Relaxed surfaces of O5Zn6F2 (I-4m2)

Miller indices refer to the conventional cell with roughly a = 3.2 Å, c = 30.1 Å. A slab's termination, or an adsorbate's site, needn't be the most stable one. Unless it was free, the lattice is the bulk crystal's, which may come from another functional.

A (001) slab (2 F, 5 O and 6 Zn atoms), relaxed in r2SCAN:
13
Lattice="3.2684 0 0 0 3.2684 0 0 0 26.9892" pbc="T T F"
F 0 0 6.975
Zn 0 1.634 7.96
O 1.634 1.634 9.054
Zn 1.634 0 10.164
O 0 0 11.274
Zn 0 1.634 12.384
O 1.634 1.634 13.495
Zn 1.634 0 14.605
O 0 0 15.715
Zn 0 1.634 16.826
O 1.634 1.634 17.935
Zn 1.634 0 19.029
F 0 0 20.014
